Relaxed point defects in Ca2Ga2GeO7 (P21)

Each is one defect in a periodic cell, named by the atoms that it adds and removes. Nearby atoms may have rearranged, and its site needn't be the most stable one. Unless it was free, the lattice is the bulk crystal's, which may come from another functional.

One O vacancy (Ca16Ga16Ge8O55, charge +2), loosely relaxed in r2SCAN:
95
Lattice="0.096 -7.8786 -7.9035 -0.096 -7.8786 7.9035 -10.2696 0 -7.7809" pbc="T T T"
O -8.454 -9.219 -12.634
Ge -7.849 -9.39 -10.956
O -6.123 -9.273 -10.74
O -8.782 -8.026 -10.238
O -8.571 -10.776 -10.133
Ga -7.677 -6.616 -9.77
O -8.821 -5.274 -9.301
O -8.719 -13.314 -8.863
Ga -7.826 -11.677 -8.667
Ga -7.863 -3.81 -8.666
O -6.048 -11.496 -8.536
Ca -5.219 -9.178 -8.429
O -6.562 -7.157 -8.439
Ca -4.98 -5.492 -7.356
Ca -10.214 -5.462 -7.323
O -8.802 -10.977 -7.244
O -4.012 -7.712 -7.05
O -8.705 -3.335 -7.095
Ca -10.272 -12.811 -6.991
Ga -2.221 -7.801 -7.045
O -9.33 -7.648 -6.904
Ga -7.539 -7.593 -6.911
O -1.109 -9.219 -6.479
O -6.579 -9.09 -6.346
O -6.757 -14.336 -6.099
O -1.414 -6.492 -5.989
Ga -7.712 -10.444 -5.876
Ga -7.625 -2.497 -5.877
Ga -2.269 -10.447 -5.797
O -6.711 -6.316 -5.818
O -6.709 -11.872 -5.172
O -4.072 -5.53 -4.863
Ge -2.343 -5.454 -4.869
O -9.291 -13.432 -4.803
Ge -7.559 -13.408 -4.841
Ca -5.096 -7.859 -4.77
O -3.388 -9.418 -4.743
O -6.877 -3.706 -4.702
O -4.087 -13.369 -4.639
O -1.602 -11.669 -4.596
O -9.296 -5.473 -4.649
Ge -7.564 -5.339 -4.59
O -8.897 -10 -4.529
O -3.738 -2.113 -4.476
Ca -0.036 -7.774 -4.411
O -6.739 -14.016 -3.369
O -1.555 -5.943 -3.33
O -6.248 -9.65 -3.198
Ca -0.025 -3.942 -3.191
Ca -5.295 -12.024 -3.145
Ge -7.977 -9.43 -3.094
Ge -2.791 -9.355 -3.078
O -6.714 -5.786 -3.07
Ca 0.002 -12.154 -2.962
Ge -2.797 -1.592 -3.045
O -1.072 -9.205 -2.896
O -8.733 -7.827 -2.95
Ca -5.237 -3.895 -2.93
O -3.773 -7.975 -2.492
O -3.579 -10.708 -2.237
Ga -2.703 -6.556 -1.971
Ga -2.458 -14.585 -1.898
O -8.78 -10.412 -1.853
Ga -7.789 -6.671 -1.849
O -3.591 -2.484 -1.732
O -3.787 -5.217 -1.369
O -3.572 -13.295 -1.269
O -6.183 -11.842 -0.977
Ga -2.747 -11.699 -0.878
O -0.965 -11.571 -0.863
Ca -5.269 -9.722 -0.926
O -6.805 -7.888 -0.924
O -0.955 -3.829 -0.945
Ga -2.737 -3.824 -0.761
O -1.367 -15.413 -0.714
O -1.595 -7.191 -0.66
Ca -0.159 -1.675 -0.698
Ca -0.107 -9.191 -0.64
O -3.748 -11.121 0.564
Ga -6.245 -7.779 0.763
Ga -2.586 -7.558 0.847
O -3.388 -3.488 0.929
O -4.412 -7.394 0.965
Ca -5.086 -4.938 0.965
O -6.266 -9.461 1.4
O -1.719 -9.062 1.47
O -1.714 -6.26 1.875
Ga -2.785 -10.467 1.971
O -1.622 -11.789 2.635
Ca -0.081 -7.868 3.086
Ge -2.441 -5.404 3.239
Ca -5.239 -7.841 3.52
O -1.511 -6.136 4.588
O -1.159 -9.552 4.801
O -3.658 -7.886 5.125

One Ca vacancy (Ca15Ga16Ge8O56, charge -2), loosely relaxed in r2SCAN:
95
Lattice="0.096 -7.8786 -7.9035 -0.096 -7.8786 7.9035 -10.2696 0 -7.7809" pbc="T T T"
Ca -10.175 -7.982 -12.696
O -8.804 -10.095 -12.285
O -8.464 -7.745 -11.082
Ca -10.206 -11.713 -10.94
Ge -7.827 -9.398 -10.942
Ga -7.597 -6.633 -9.893
O -8.656 -10.14 -9.581
O -8.7 -5.405 -9.123
O -6.118 -11.632 -8.677
O -6.748 -7.693 -8.683
O -1.535 -7.653 -8.72
Ga -7.935 -11.591 -8.592
Ga -7.776 -3.881 -8.607
Ca -5.218 -9.442 -8.261
Ca -10.118 -5.438 -7.199
Ca -4.841 -5.294 -7.24
O -3.645 -11.29 -7.116
O -8.761 -11.042 -7.068
Ga -2.361 -7.745 -7.087
O -8.702 -3.561 -7.052
Ga -7.533 -7.714 -7.022
O -4.158 -7.666 -7.001
O -9.311 -7.698 -6.815
O -9.101 -0.546 -6.761
O -1.462 -9.279 -6.526
O -6.556 -9.103 -6.243
O -6.69 -6.277 -6.167
O -1.536 -6.595 -5.904
Ga -7.815 -2.513 -5.859
O -6.737 -14.373 -5.839
Ga -2.609 -10.502 -5.837
Ga -7.702 -10.455 -5.748
O -6.614 -11.756 -5.023
O -1.492 -3.89 -4.985
O -1.55 -11.712 -4.939
O -6.707 -3.805 -4.94
O -9.212 -5.545 -4.761
Ge -2.27 -5.466 -4.782
Ge -7.483 -5.385 -4.832
O -4.022 -5.422 -4.833
O -4.033 -13.312 -4.746
Ca -5.14 -7.77 -4.738
Ge -7.469 -13.282 -4.639
O -3.773 -9.813 -4.577
Ca -10.278 -7.828 -4.583
O -9.17 -13.21 -4.457
O -3.701 -2.117 -4.492
O -8.82 -9.794 -4.431
O -6.577 -6.102 -3.435
O -1.12 -9.257 -3.316
O -6.516 -13.695 -3.163
O -1.482 -5.863 -3.228
Ca -5.144 -11.772 -3.098
Ge -2.832 -9.313 -3.123
Ca -0.009 -3.964 -3.135
Ca -5.193 -3.883 -3.119
O -6.19 -1.622 -3.112
Ge -2.79 -1.518 -3.058
Ge -7.989 -9.377 -2.911
O -6.253 -9.417 -2.879
O -3.679 -7.776 -2.813
O -8.825 -7.846 -2.578
Ga -2.497 -14.482 -2
Ga -7.713 -6.485 -1.993
O -3.606 -10.375 -1.922
Ga -2.577 -6.577 -1.942
O -8.768 -10.503 -1.778
O -3.606 -2.468 -1.796
O -8.769 -5.062 -1.677
O -3.549 -13.158 -1.321
O -3.714 -5.281 -1.317
O -0.942 -11.341 -1.127
O -6.087 -11.667 -0.788
Ga -2.65 -11.603 -0.846
O -0.99 -3.832 -0.823
O -1.552 -7.45 -0.713
Ga -2.777 -3.786 -0.747
O -6.711 -7.158 -0.613
Ca -0.141 -1.569 -0.57
Ca -5.249 -9.369 -0.506
Ca -0.051 -9.42 -0.314
Ca -5.162 -5.384 0.627
O -3.595 -11.191 0.702
Ga -7.573 -7.738 0.895
O -4.236 -7.701 0.942
Ga -2.448 -7.704 0.873
O -6.576 -9.24 1.474
O -1.523 -9.144 1.595
O -1.606 -6.375 1.877
Ga -2.617 -10.524 2.08
Ca -5.212 -7.977 3.146
Ge -2.395 -5.427 3.156
O -1.455 -5.977 4.581
O -1.152 -9.5 4.817
O -3.629 -7.783 4.895

One Ca vacancy (Ca15Ga16Ge8O56, charge -1, atomic moments summing to 0.8 μB), loosely relaxed in r2SCAN:
95
Lattice="0.096 -7.8786 -7.9035 -0.096 -7.8786 7.9035 -10.2696 0 -7.7809" pbc="T T T"
Ca -10.099 -7.724 -12.737
O -8.783 -9.995 -12.358
Ca -10.095 -11.792 -11.074
Ge -7.846 -9.368 -10.958
O -8.583 -7.758 -10.909
Ga -7.609 -6.592 -9.869
O -8.668 -10.235 -9.67
O -8.719 -5.344 -9.144
O -6.122 -11.644 -8.653
O -1.594 -7.768 -8.715
Ga -7.934 -11.605 -8.606
O -6.689 -7.582 -8.646
Ga -7.78 -3.842 -8.588
Ca -5.219 -9.419 -8.286
Ca -10.151 -5.428 -7.195
Ca -4.851 -5.366 -7.212
O -3.619 -11.274 -7.135
O -8.834 -10.985 -7.139
Ga -2.363 -7.756 -7.053
Ga -7.514 -7.708 -7.012
O -8.724 -3.505 -7.045
O -4.159 -7.723 -6.938
O -9.295 -7.663 -6.844
O -9.214 -0.266 -6.833
O -1.442 -9.233 -6.382
O -6.588 -9.137 -6.262
O -6.657 -6.341 -6.078
O -1.528 -6.471 -6.026
O -6.709 -14.345 -5.891
Ga -7.766 -10.466 -5.788
Ga -2.574 -10.534 -5.839
Ga -7.737 -2.58 -5.832
O -1.482 -11.76 -5.011
O -6.674 -11.745 -5.028
O -1.503 -3.868 -4.883
O -6.667 -3.838 -4.942
O -9.186 -5.51 -4.759
O -4.017 -5.456 -4.78
Ge -2.269 -5.459 -4.8
Ge -7.453 -5.417 -4.784
Ge -7.475 -13.295 -4.676
O -4.021 -13.275 -4.74
Ca -5.131 -7.837 -4.721
Ca -10.288 -7.892 -4.617
O -9.177 -13.31 -4.489
O -3.716 -9.918 -4.507
O -3.684 -2.037 -4.544
O -8.873 -9.893 -4.422
O -6.559 -6.047 -3.355
O -1.415 -5.983 -3.306
O -6.537 -13.731 -3.2
Ca -5.208 -11.764 -3.124
Ca 0.034 -3.978 -3.116
Ca -5.178 -3.919 -3.089
O -6.207 -1.578 -3.109
Ge -2.791 -1.49 -3.077
Ge -7.995 -9.388 -2.955
O -6.255 -9.424 -2.963
Ge -2.868 -9.399 -3.027
O -1.129 -9.525 -2.902
O -3.613 -7.813 -2.817
O -8.795 -7.824 -2.727
Ga -2.473 -14.526 -1.981
Ga -7.737 -6.509 -1.979
Ga -2.548 -6.549 -1.975
O -3.696 -10.407 -1.83
O -3.618 -2.463 -1.838
O -8.752 -10.435 -1.741
O -8.815 -5.105 -1.621
O -3.705 -5.252 -1.394
O -3.519 -13.221 -1.256
O -1.013 -11.259 -1.268
O -6.089 -11.666 -0.772
Ga -2.74 -11.636 -0.807
Ga -2.776 -3.762 -0.783
O -0.991 -3.819 -0.837
O -6.724 -7.253 -0.655
O -1.513 -7.315 -0.688
Ca -5.339 -9.307 -0.513
Ca -0.002 -9.26 -0.451
Ca -0.121 -1.583 -0.479
Ca -5.134 -5.38 0.605
O -3.532 -11.327 0.795
Ga -7.616 -7.715 0.886
O -4.235 -7.685 0.898
Ga -2.447 -7.706 0.854
O -1.5 -9.192 1.441
O -6.632 -9.217 1.463
O -1.602 -6.462 1.959
Ga -2.567 -10.513 2.1
Ca -5.204 -7.944 3.143
Ge -2.383 -5.44 3.184
O -1.453 -5.914 4.643
O -1.154 -9.459 4.765
O -3.637 -7.758 4.892

One Ga vacancy (Ca16Ga15Ge8O56, charge -3), loosely relaxed in r2SCAN:
95
Lattice="0.096 -7.8786 -7.9035 -0.096 -7.8786 7.9035 -10.2696 0 -7.7809" pbc="T T T"
O -9.167 -7.785 -14.794
Ca -10.085 -7.826 -12.453
O -9.227 -5.615 -12.488
O -8.726 -10.09 -12.14
Ca -10.225 -3.856 -11.082
Ca -10.161 -11.822 -10.778
O -6.186 -9.478 -10.747
Ge -7.93 -9.475 -10.64
O -8.678 -7.88 -10.589
Ga -7.603 -6.478 -10.014
O -8.618 -10.466 -9.31
O -8.722 -5.232 -9.24
Ga -7.865 -3.673 -8.714
O -6.637 -7.171 -8.603
Ga -7.726 -11.93 -8.425
Ca -5.405 -9.259 -8.425
Ca -10.236 -5.554 -7.478
Ca -10.236 -13.575 -7.359
Ca -5.038 -5.324 -7.226
O -8.753 -3.125 -7.167
Ga -2.388 -7.833 -7.116
Ga -7.569 -7.684 -7.056
O -4.164 -7.725 -7.055
Ca -9.683 -10.014 -6.878
O -1.504 -9.411 -6.775
O -9.356 -7.632 -6.826
O -8.487 -12.076 -6.729
O -6.734 -9.217 -6.577
O -6.676 -13.965 -6.101
Ga -2.486 -10.643 -5.889
O -1.509 -6.666 -5.941
O -6.695 -6.459 -5.901
Ga -7.751 -2.524 -5.748
O -6.605 -3.861 -5.178
Ge -7.743 -12.895 -5.06
Ca -5.31 -8.205 -4.956
O -3.984 -5.272 -4.99
Ge -2.263 -5.433 -4.91
O -1.476 -11.703 -4.776
O -3.691 -9.898 -4.702
Ge -7.453 -5.374 -4.725
O -9.301 -9.9 -4.642
O -9.185 -5.333 -4.642
O -3.99 -13.328 -4.525
Ca -10.273 -7.76 -4.526
O -3.688 -2.15 -4.346
O -7.158 -11.425 -4.246
O -6.672 -13.852 -3.534
Ge -7.903 -9.723 -3.525
O -1.111 -9.267 -3.372
O -1.456 -5.797 -3.366
Ge -2.822 -9.339 -3.225
O -8.471 -7.922 -3.173
O -6.582 -5.714 -3.203
O -6.197 -9.384 -3.12
Ca -5.162 -3.836 -3.102
Ca -5.27 -11.849 -3.028
O -3.641 -7.779 -2.97
Ge -2.845 -1.439 -2.931
O -3.652 -15.618 -2.814
Ga -7.652 -6.742 -2.07
Ga -2.601 -6.526 -2.116
O -8.73 -10.369 -2.01
O -3.527 -10.372 -1.96
Ga -2.576 -14.382 -1.935
O -3.715 -5.145 -1.656
O -3.581 -2.336 -1.577
O -8.8 -5.451 -1.349
O -3.641 -13.082 -1.234
O -0.915 -3.789 -1.02
O -6.161 -11.583 -0.779
O -6.07 -3.832 -0.801
Ga -2.693 -3.809 -0.828
O -1.501 -15.195 -0.702
O -0.915 -11.735 -0.72
Ga -2.695 -11.537 -0.749
O -6.646 -7.392 -0.672
O -1.607 -7.018 -0.69
Ca -0.034 -1.567 -0.625
Ca -5.276 -9.37 -0.474
Ca -5.016 -5.546 0.322
O -3.744 -11 0.69
Ga -2.378 -7.674 0.833
O -4.183 -7.695 0.914
Ga -7.577 -7.559 0.928
O -3.383 -3.948 0.876
O -1.547 -9.151 1.567
O -6.716 -9.001 1.735
O -1.581 -6.398 1.971
Ga -2.726 -10.457 2.1
O -1.516 -11.795 2.561
Ge -2.359 -5.41 3.209
Ca -5.35 -7.548 3.297
O -1.462 -5.962 4.676
O -1.213 -9.351 4.914

One interstitial O atom (Ca16Ga16Ge8O57, charge -2), loosely relaxed in r2SCAN:
97
Lattice="0.096 -7.8786 -7.9035 -0.096 -7.8786 7.9035 -10.2696 0 -7.7809" pbc="T T T"
Ca -10.104 -7.856 -12.639
O -8.707 -9.86 -12.343
Ca -10.163 -11.727 -10.965
O -6.09 -9.374 -10.976
Ca -10.196 -3.826 -11.029
Ge -7.825 -9.298 -10.88
O -8.594 -7.694 -10.748
Ga -7.677 -6.477 -9.706
O -8.606 -10.283 -9.639
O -8.914 -13.017 -9.47
O -8.813 -5.303 -8.908
O -6.012 -11.446 -8.77
O -1.547 -7.644 -8.754
Ga -7.783 -11.761 -8.633
Ga -7.882 -3.732 -8.575
O -6.62 -7.371 -8.518
Ca -5.208 -9.334 -8.323
Ca -10.02 -13.203 -7.194
O -3.618 -11.131 -7.178
O -8.748 -11.211 -7.119
Ga -2.34 -7.736 -7.093
Ca -5.014 -5.346 -7.136
O -8.829 -3.225 -7.052
Ca -10.192 -5.231 -7.004
O -9.316 -15.58 -6.898
O -9.311 -7.78 -6.867
Ga -7.529 -7.734 -6.943
O -4.118 -7.745 -6.889
O -6.582 -9.23 -6.369
O -1.374 -9.165 -6.381
O -1.466 -6.415 -6.101
Ga -2.495 -10.51 -5.888
Ga -7.707 -10.551 -5.756
O -6.68 -6.512 -5.802
Ga -7.682 -2.602 -5.783
O -6.845 -14.788 -5.388
O -6.577 -11.968 -5.319
O -6.606 -3.905 -5.022
O -9.258 -13.24 -4.785
O -4.015 -13.157 -4.841
Ge -2.247 -5.451 -4.824
O -3.983 -5.435 -4.807
O -9.175 -5.273 -4.778
Ge -7.52 -13.355 -4.67
Ca -10.223 -8.128 -4.746
Ca -5.12 -8.021 -4.739
Ge -7.456 -5.437 -4.604
O -3.615 -9.976 -4.519
O -3.656 -2.157 -4.502
O -8.755 -10.013 -4.351
O -6.2 -9.601 -3.254
O -1.396 -5.935 -3.328
O -1.535 -13.451 -3.164
Ca -5.192 -11.7 -3.245
O -1.027 -9.478 -3.08
O -8.651 -7.657 -3.141
O -6.592 -5.798 -3.084
Ge -2.734 -1.465 -3.117
O -6.856 -13.304 -3.011
Ge -2.759 -9.4 -3.049
Ca -5.155 -3.861 -3.048
O -3.555 -7.82 -2.888
Ge -7.872 -9.249 -2.812
Ga -2.559 -14.441 -1.991
Ga -2.554 -6.53 -1.995
O -3.591 -10.447 -1.875
O -8.823 -10.42 -1.826
Ga -7.768 -6.555 -1.783
O -3.564 -2.332 -1.819
O -3.663 -5.19 -1.412
O -3.669 -13.266 -1.155
O -7.275 -8.323 -1.119
Ga -2.768 -11.7 -0.75
Ga -2.761 -3.69 -0.801
O -0.98 -3.711 -0.804
O -0.991 -11.607 -0.714
O -1.566 -7.366 -0.713
O -6.19 -11.649 -0.647
Ca -0.068 -9.426 -0.474
Ca -5.309 -9.502 -0.438
Ca -0.01 -1.531 -0.408
O -7.164 -5.999 -0.008
O -3.747 -11.215 0.755
Ga -7.591 -7.654 0.818
Ga -2.474 -7.712 0.844
Ca -5.188 -5.148 0.76
O -4.267 -7.703 0.881
O -6.647 -9.215 1.445
O -1.543 -9.225 1.418
Ga -2.631 -10.551 2.02
O -1.603 -6.592 2.073
O -1.463 -3.963 2.593
O -1.519 -11.779 2.797
Ca -5.179 -8.148 3.045
Ge -2.381 -5.403 3.135
O -1.11 -9.498 4.678
O -3.516 -7.703 4.726

One interstitial O atom (Ca16Ga16Ge8O57, charge -1, atomic moments summing to 0.9 μB), loosely relaxed in r2SCAN:
97
Lattice="0.096 -7.8786 -7.9035 -0.096 -7.8786 7.9035 -10.2696 0 -7.7809" pbc="T T T"
Ca -10.149 -7.857 -12.576
O -8.753 -9.905 -12.331
Ca -10.21 -11.776 -10.94
Ge -7.867 -9.356 -10.867
O -6.127 -9.394 -10.926
Ca -10.208 -3.889 -10.945
O -8.624 -7.751 -10.725
Ga -7.66 -6.497 -9.775
O -8.654 -10.335 -9.629
O -8.981 -13.108 -9.473
O -8.806 -5.231 -9.134
O -6.068 -11.419 -8.855
O -1.482 -7.478 -8.675
Ga -7.866 -11.806 -8.644
Ga -7.87 -3.711 -8.613
O -6.627 -7.322 -8.521
Ca -5.205 -9.286 -8.367
Ca -10.131 -13.24 -7.238
Ca -5.018 -5.393 -7.215
O -8.797 -11.276 -7.114
O -3.595 -11.178 -7.132
Ga -2.342 -7.72 -7.067
Ca -10.168 -5.326 -7.126
O -8.814 -3.289 -7.077
Ga -7.54 -7.737 -6.964
O -9.325 -7.719 -6.908
O -4.127 -7.7 -6.948
O -9.298 -15.534 -6.849
O -6.599 -9.241 -6.416
O -1.384 -9.172 -6.411
O -6.574 -1.391 -6.345
O -1.479 -6.431 -6.03
Ga -7.713 -10.577 -5.824
Ga -2.5 -10.498 -5.847
O -6.671 -6.523 -5.835
Ga -7.726 -2.671 -5.752
O -6.656 -14.585 -5.698
O -6.553 -11.9 -5.234
O -6.637 -3.938 -4.988
O -3.984 -13.2 -4.754
O -3.998 -5.451 -4.773
O -9.197 -5.383 -4.802
Ge -2.263 -5.436 -4.785
Ge -7.46 -13.355 -4.719
O -9.194 -13.303 -4.717
Ca -10.254 -8.001 -4.726
Ca -5.113 -7.978 -4.726
Ge -7.472 -5.483 -4.629
O -8.801 -9.998 -4.452
O -3.629 -9.917 -4.509
O -3.658 -2.133 -4.499
O -1.397 -5.915 -3.293
O -6.207 -9.564 -3.162
O -6.672 -13.584 -3.134
Ca -5.174 -11.773 -3.104
O -1.045 -9.43 -3.052
O -8.624 -7.698 -3.086
O -6.58 -5.858 -3.132
Ca -5.128 -3.937 -3.091
Ge -2.74 -1.484 -3.093
Ge -2.778 -9.359 -3.032
Ge -7.923 -9.322 -2.996
O -3.576 -7.78 -2.887
Ga -2.559 -14.433 -1.993
Ga -2.565 -6.523 -1.977
O -3.605 -10.365 -1.821
O -8.8 -10.333 -1.815
Ga -7.738 -6.54 -1.806
O -3.564 -2.376 -1.803
O -3.674 -5.203 -1.369
O -3.702 -13.181 -1.318
O -7.156 -8.072 -0.883
Ga -2.782 -11.67 -0.762
O -1.005 -11.62 -0.785
Ga -2.756 -3.711 -0.769
O -0.97 -3.715 -0.826
O -6.18 -11.656 -0.742
O -1.57 -7.374 -0.715
Ca -0.113 -9.397 -0.511
Ca -5.329 -9.461 -0.408
Ca -0.043 -1.499 -0.425
O -6.961 -5.587 -0.21
O -3.727 -11.289 0.783
Ga -2.487 -7.718 0.841
Ga -7.595 -7.755 0.895
O -4.275 -7.704 0.935
Ca -5.064 -5.242 0.913
O -1.553 -9.218 1.427
Ga -2.633 -10.551 2.033
O -1.602 -6.508 1.971
O -1.476 -3.904 2.74
O -1.522 -11.772 2.835
Ca -5.21 -8.117 3.138
Ge -2.348 -5.405 3.143
O -1.109 -9.445 4.728
O -1.53 -5.773 4.676
O -3.591 -7.754 4.859

One interstitial Ca atom (Ca17Ga16Ge8O56, charge +2), loosely relaxed in r2SCAN:
97
Lattice="0.096 -7.8786 -7.9035 -0.096 -7.8786 7.9035 -10.2696 0 -7.7809" pbc="T T T"
O -9.251 -7.654 -14.689
Ca -10.188 -7.872 -12.458
O -8.766 -9.942 -12.202
Ca -10.206 -11.779 -10.814
O -6.141 -9.403 -10.806
Ge -7.883 -9.387 -10.749
O -8.757 -7.866 -10.47
Ga -7.685 -6.54 -9.749
O -8.546 -10.405 -9.456
O -8.881 -13.141 -9.237
O -8.802 -5.228 -9.16
O -1.552 -7.731 -8.749
Ga -7.689 -11.835 -8.605
Ga -7.894 -3.73 -8.572
Ca -5.173 -9.168 -8.462
O -6.588 -7.25 -8.476
Ca -4.992 -5.472 -7.197
Ca -10.193 -5.354 -7.158
Ca -10.095 -13.209 -7.15
O -3.441 -11.186 -7.111
Ga -2.354 -7.725 -7.096
Ga -7.53 -7.748 -6.965
O -8.807 -3.274 -7.028
O -8.404 -11.708 -6.927
O -4.141 -7.772 -6.941
O -9.312 -7.739 -6.901
Ca -5.075 -12.629 -6.54
O -6.593 -9.309 -6.515
O -1.698 -6.132 -6.392
O -1.358 -9.055 -6.258
O -6.629 -1.289 -6.213
O -6.68 -14.268 -5.948
Ga -2.43 -10.438 -5.773
O -6.677 -6.574 -5.79
Ga -7.655 -10.568 -5.747
Ga -7.766 -2.647 -5.676
O -1.373 -11.719 -4.995
O -6.638 -3.931 -4.977
Ge -2.352 -5.419 -4.911
O -1.588 -3.818 -4.892
O -6.575 -11.787 -4.816
Ca -5.08 -8.02 -4.789
O -4.082 -5.52 -4.757
Ge -7.513 -13.32 -4.676
O -9.195 -5.39 -4.694
O -9.236 -13.34 -4.596
O -3.968 -13.164 -4.601
Ge -7.467 -5.479 -4.643
O -8.878 -10.043 -4.487
O -3.619 -9.86 -4.467
O -3.776 -1.943 -4.533
O -1.329 -6.196 -3.641
Ca -5.048 -3.752 -3.256
O -6.634 -13.941 -3.233
Ca 0.013 -3.833 -3.163
Ge -7.987 -9.392 -3.054
O -6.258 -9.373 -3.143
O -6.682 -5.939 -3.087
Ge -2.807 -1.397 -3.09
O -8.871 -7.847 -3.038
Ca -5.171 -11.905 -2.872
Ge -2.845 -9.371 -2.936
O -1.104 -9.341 -2.908
O -3.601 -7.768 -2.649
Ga -2.273 -6.522 -2.12
Ga -8.056 -6.657 -1.97
Ga -2.533 -14.447 -1.931
O -8.772 -10.314 -1.762
O -3.421 -5.118 -1.752
O -3.602 -2.363 -1.827
O -3.632 -10.416 -1.743
Ca -5.166 -6.501 -1.377
O -3.628 -13.179 -1.208
O -0.928 -3.688 -0.86
O -7.037 -7.639 -0.763
O -5.998 -4.218 -0.804
Ga -2.715 -3.673 -0.827
O -6.198 -11.7 -0.703
Ga -2.7 -11.665 -0.65
O -0.921 -11.546 -0.733
O -1.403 -7.098 -0.652
Ca -0.15 -9.197 -0.637
Ca -0.051 -1.521 -0.344
Ca -5.269 -9.66 -0.118
O -4.315 -7.457 0.609
Ga -2.518 -7.554 0.772
O -3.723 -11.262 0.856
Ga -7.664 -7.719 0.97
O -1.663 -9.12 1.308
O -1.665 -6.448 2.01
Ga -2.657 -10.432 2.096
Ca -0.087 -8.016 2.989
Ge -2.323 -5.363 3.245
Ca -5.339 -7.849 3.324
O -1.2 -9.419 4.579
O -1.483 -5.801 4.749
O -3.698 -7.692 4.959

One interstitial Ga atom (Ca16Ga17Ge8O56, charge +3), loosely relaxed in r2SCAN:
97
Lattice="0.096 -7.8786 -7.9035 -0.096 -7.8786 7.9035 -10.2696 0 -7.7809" pbc="T T T"
O -8.746 -10.16 -12.142
O -6.104 -9.462 -10.976
O -8.62 -7.763 -10.877
Ge -7.843 -9.352 -10.827
Ca -10.22 -3.889 -10.821
O -3.589 -7.885 -10.599
Ga -7.767 -6.44 -9.908
O -8.427 -10.158 -9.372
O -8.839 -5.245 -9.036
Ca -5.02 -8.847 -8.856
O -6.743 -7.373 -8.691
Ga -7.777 -11.645 -8.459
Ga -7.877 -3.736 -8.493
O -5.993 -11.714 -8.058
Ca -10.201 -13.351 -7.424
Ca -4.963 -5.29 -7.204
Ga -7.383 -7.806 -7.062
O -4.153 -7.568 -7.065
Ga -2.359 -7.553 -7.104
O -8.869 -11.401 -6.991
O -3.599 -10.992 -6.983
O -8.842 -3.242 -6.994
O -9.352 -15.516 -6.903
O -1.437 -9.041 -6.506
O -8.951 -8.514 -6.529
Ga -5.375 -10.934 -6.426
O -6.402 -9.351 -6.412
O -6.661 -1.257 -6.294
O -1.492 -6.27 -6.041
O -6.683 -14.277 -5.92
O -6.666 -6.536 -5.95
Ga -8.117 -10.208 -5.842
Ga -7.753 -2.592 -5.71
Ga -2.328 -10.331 -5.613
O -6.594 -3.95 -5.218
O -4.057 -13.43 -5.077
O -6.618 -11.577 -5.114
Ge -7.465 -13.163 -4.783
Ca 0.048 -7.757 -4.813
O -9.193 -5.495 -4.812
Ge -7.458 -5.452 -4.777
Ca -5.071 -7.768 -4.698
O -4.008 -5.484 -4.739
Ge -2.266 -5.435 -4.688
O -1.617 -3.795 -4.65
O -9.186 -13.224 -4.644
O -3.894 -10.012 -4.554
O -3.711 -1.987 -4.532
O -8.925 -10.08 -4.223
O -1.346 -9.659 -3.711
Ca -5.082 -3.8 -3.458
Ca 0.019 -11.864 -3.282
O -1.316 -6.072 -3.299
O -6.548 -5.809 -3.268
O -6.676 -13.568 -3.22
Ge -2.963 -9.395 -3.096
Ge -2.802 -1.541 -3.044
Ca -5.23 -11.763 -2.926
Ge -7.949 -9.378 -2.897
O -6.216 -9.429 -2.921
O -8.679 -7.757 -2.862
O -3.574 -7.752 -2.924
Ga -2.57 -14.403 -2.072
Ga -7.651 -6.53 -1.961
Ga -2.398 -6.681 -1.939
O -3.668 -2.622 -1.9
O -3.624 -10.308 -1.749
O -8.763 -10.269 -1.607
O -3.71 -13.089 -1.497
O -8.729 -5.164 -1.394
O -0.943 -11.666 -1.061
O -3.427 -5.437 -1.07
O -1.507 -7.851 -0.861
Ga -2.719 -11.669 -0.828
O -1.048 -3.603 -0.77
O -1.501 -15.05 -0.743
O -6.187 -11.635 -0.697
Ga -2.828 -3.739 -0.665
O -6.698 -7.348 -0.625
Ca -0.165 -1.378 -0.53
Ca -5.381 -9.416 -0.429
Ca -0.052 -9.623 -0.33
Ca -5.05 -5.943 0.438
O -3.517 -11.424 0.812
Ga -2.368 -7.916 0.771
Ca -0.019 -4.982 0.759
O -4.154 -7.984 0.934
Ga -7.675 -7.67 0.939
O -1.418 -9.302 1.574
O -1.536 -6.549 1.728
Ga -2.617 -10.549 2.111
O -1.502 -4.02 2.549
Ge -2.417 -5.518 2.892
Ca -5.219 -7.927 3.152
Ca -0.058 -7.936 3.221
O -1.598 -5.986 4.418
O -1.177 -9.304 4.922
